Relaxed structures: Sr2OsO6

One point defect at a time was put into Sr2OsO6: O vacancy; Sr vacancy; O interstitial. The perfect cell has 27 atoms. Its lattice was held, and the atoms relaxed.

A neutral O vacancy in Sr2OsO6 (P-3), 27-atom cell, spin-polarized, relaxed in r2SCAN (VASP):
26
Lattice="-2.7479 4.7594 4.3808 -2.7479 -4.7594 4.3808 5.4957 0 4.3808" pbc="T T T"
O 1.514 0.537 3.22
O -0.098 -1.634 3.471
O -1.521 0.391 4.047
Os 0.224 0.009 4.331
Os 5.466 0.033 4.426
O 0.334 1.683 5.186
O -1.454 3.917 5.409
O -2.647 -3.126 5.486
O 4.105 -0.57 5.541
Sr 0.063 -3.249 5.586
O 1.123 -0.837 5.588
Sr 2.86 1.75 5.593
Sr -2.933 1.697 5.669
Sr 0.068 3.036 7.337
Sr 2.711 -1.632 7.515
O -1.323 0.691 7.457
Sr -2.783 -1.452 7.592
O 1.345 0.708 7.592
O 1.444 -3.944 7.726
O -0.097 -1.646 7.728
O -4.187 0.752 7.742
O 2.657 3.186 7.794
Os 0.007 0.01 8.643
O -0.019 1.678 9.596
O 1.374 -0.738 9.743
O -1.325 -0.613 9.773

A neutral O vacancy in Sr2OsO6 (P-3), 27-atom cell, spin-polarized, relaxed in PBEsol (VASP):
26
Lattice="-2.7356 4.7382 4.3393 -2.7356 -4.7382 4.3393 5.4712 0 4.3393" pbc="T T T"
Os -0.031 0.038 0.049
O 1.538 0.517 3.166
O -0.1 -1.626 3.415
O -1.517 0.406 3.99
Os 0.236 0.015 4.262
O 0.342 1.659 5.155
O -1.453 3.885 5.39
Sr 0.055 -3.229 5.519
O -2.64 -3.105 5.463
O 4.051 -0.594 5.474
O 1.088 -0.858 5.552
Sr -2.918 1.7 5.603
Sr 2.865 1.728 5.56
Sr 0.104 3.019 7.27
Sr 2.699 -1.62 7.443
O -1.306 0.701 7.378
Sr -2.787 -1.425 7.545
O 1.362 0.699 7.503
O 1.438 -3.892 7.643
O -0.127 -1.644 7.659
O -4.138 0.757 7.67
O 2.659 3.175 7.694
Os -0.001 0.01 8.569
O -0.017 1.662 9.517
O 1.359 -0.732 9.66
O -1.354 -0.614 9.696

A neutral Sr vacancy in Sr2OsO6 (P-3), 27-atom cell, relaxed in r2SCAN (VASP):
26
Lattice="-2.7479 4.7594 4.3808 -2.7479 -4.7594 4.3808 5.4957 0 4.3808" pbc="T T T"
O -0.408 -1.322 2.783
O 1.33 0.66 3.21
O -1.285 1.074 3.47
Os 0.034 0.247 4.355
O 1.206 -1.031 5.055
O -1.262 -0.784 5.15
O -2.638 -3.293 5.446
O -1.346 3.891 5.396
O 0.285 1.523 5.532
Sr -2.882 1.359 5.613
Sr -0.059 -3.071 5.741
Sr 2.973 1.758 5.836
O 4.382 -0.825 5.987
Sr -0.011 3.154 7.534
Sr 2.577 -1.597 7.626
O -0.095 -1.52 7.714
O -4.188 0.731 7.661
O 1.335 0.695 7.713
O -1.328 0.907 7.68
O 2.471 3.205 7.946
O 1.269 -4.147 8.146
Os -0.124 0.004 8.73
Os -5.31 -0.021 8.785
O 1.26 -0.798 9.748
O 0.018 1.543 9.809
O -1.372 -0.655 9.863

A neutral Sr vacancy in Sr2OsO6 (P-3), 27-atom cell, relaxed in PBEsol (VASP):
26
Lattice="-2.7356 4.7382 4.3393 -2.7356 -4.7382 4.3393 5.4712 0 4.3393" pbc="T T T"
O -0.448 -1.302 2.752
O 1.342 0.639 3.161
O -1.265 1.107 3.432
Os 0.038 0.236 4.314
O 1.203 -1.052 5.018
O -1.277 -0.776 5.112
O -2.606 -3.264 5.402
O -1.363 3.829 5.369
O 0.317 1.511 5.5
Sr -2.861 1.348 5.552
Sr -0.066 -3.061 5.681
Sr 2.962 1.744 5.78
O 4.34 -0.791 5.927
Sr -0.007 3.148 7.462
Sr 2.541 -1.604 7.562
O -0.109 -1.518 7.636
O -4.137 0.697 7.585
O 1.355 0.676 7.633
O -1.31 0.934 7.591
O 2.446 3.181 7.84
O 1.265 -4.104 8.047
Os -5.294 -0.029 8.705
Os -0.12 0.013 8.653
O 1.249 -0.806 9.679
O 0.046 1.551 9.732
O -1.4 -0.625 9.773

A neutral O interstitial in Sr2OsO6 (P-3), 27-atom cell, relaxed in r2SCAN (VASP):
28
Lattice="-2.7479 4.7594 4.3808 -2.7479 -4.7594 4.3808 5.4957 0 4.3808" pbc="T T T"
O -1.22 0.795 3.199
O -0.073 -1.517 3.262
O 1.472 0.631 3.366
Os 0.007 0.015 4.326
Os -2.666 -4.421 4.503
O 4.17 -0.593 5.194
O 0.049 1.592 5.317
O 1.283 -0.87 5.389
O -1.342 -0.66 5.388
O -1.471 4.008 5.405
Sr 2.66 1.649 5.491
O -2.527 -3.092 5.688
Sr -2.715 1.579 5.714
Sr 0.128 -3.096 5.757
Sr 2.859 -1.421 7.369
O 1.201 0.508 7.487
Sr -0.068 3.138 7.512
O 2.873 3.692 7.491
Sr -2.807 -1.46 7.601
O -0.328 -1.576 7.783
O -4.087 0.934 7.772
O -1.359 0.888 7.758
O 2.331 2.453 7.82
O 1.574 -3.475 7.874
Os -0.015 -0.001 8.726
O 1.357 -0.827 9.661
O 0.179 1.559 9.729
O -1.353 -0.609 9.89

A neutral O interstitial in Sr2OsO6 (P-3), 27-atom cell, relaxed in PBEsol (VASP):
28
Lattice="-2.7356 4.7382 4.3393 -2.7356 -4.7382 4.3393 5.4712 0 4.3393" pbc="T T T"
O -0.076 -1.518 3.218
O -1.21 0.817 3.154
O 1.484 0.617 3.324
Os 0.007 0.016 4.287
Os -2.651 -4.399 4.456
O 4.134 -0.583 5.152
O -1.363 -0.653 5.339
O 0.064 1.59 5.288
O 1.272 -0.876 5.361
Sr 2.65 1.633 5.424
O -1.462 3.969 5.359
O -2.502 -3.077 5.658
Sr 0.128 -3.087 5.704
Sr -2.702 1.569 5.654
Sr 2.86 -1.408 7.301
O 1.219 0.501 7.409
Sr -0.08 3.113 7.446
O 2.842 3.677 7.409
Sr -2.799 -1.445 7.534
O -0.344 -1.576 7.694
O -4.051 0.93 7.682
O -1.356 0.89 7.671
O 2.315 2.442 7.738
O 1.57 -3.43 7.79
Os -0.016 -0.005 8.646
O 1.345 -0.849 9.588
O 0.189 1.563 9.644
O -1.357 -0.601 9.819
